Relaxed crystal structures

AgVO2(SeO3) (Pbcm), relaxed in r2SCAN+U:
{"group": "Pbcm", "cell": {"a": 4.145, "b": 20.188, "c": 5.22}, "sites": [["Ag", "4d", 0.128, 0.017, 0.25], ["V", "4d", 0.0528, 0.6927, 0.25], ["Se", "4d", 0.3067, 0.379, 0.25], ["O", "4c", 0.0396, 0.25, 0], ["O", "4d", 0.3879, 0.4606, 0.25], ["O", "4d", 0.437, 0.6875, 0.25], ["O", "8e", 0.0374, 0.1196, 0.0047]]}

BiMnVO5 (P21/c), relaxed in r2SCAN+U:
{"group": "P2_1/c", "cell": {"a": 5.414, "b": 11.696, "c": 7.964, "beta": 112.14}, "sites": [["Bi", "4e", 0.0598, 0.0939, 0.1779], ["Mn", "4e", 0.4487, 0.0839, 0.8202], ["V", "4e", 0.1821, 0.6477, 0.9746], ["O", "4e", 0.1485, 0.1743, 0.6209], ["O", "4e", 0.2331, 0.0249, 0.9839], ["O", "4e", 0.2487, 0.5741, 0.1743], ["O", "4e", 0.2797, 0.5659, 0.8266], ["O", "4e", 0.3222, 0.7184, 0.5113]]}

AgVTeO5 (P21/c), relaxed in r2SCAN+U:
{"group": "P2_1/c", "cell": {"a": 5.732, "b": 11.645, "c": 6.83, "beta": 102.22}, "sites": [["Ag", "4e", 0.198, 0.2181, 0.1972], ["V", "4e", 0.32, 0.6222, 0.5854], ["Te", "4e", 0.2436, 0.5601, 0.101], ["O", "4e", 0.1245, 0.0895, 0.5164], ["O", "4e", 0.1368, 0.7114, 0.6686], ["O", "4e", 0.1603, 0.5504, 0.3593], ["O", "4e", 0.4364, 0.5216, 0.7762], ["O", "4e", 0.4603, 0.1963, 0.9762]]}

AgVTeO5 (Pbcm), relaxed in r2SCAN+U:
{"group": "Pbcm", "cell": {"a": 4.173, "b": 20.167, "c": 5.328}, "sites": [["Ag", "4d", 0.1216, 0.0171, 0.25], ["V", "4d", 0.0738, 0.6925, 0.25], ["Te", "4d", 0.3266, 0.3737, 0.25], ["O", "4c", 0.0191, 0.25, 0], ["O", "4d", 0.3933, 0.4642, 0.25], ["O", "4d", 0.4582, 0.6885, 0.25], ["O", "8e", 0.0174, 0.1213, 0.0128]]}
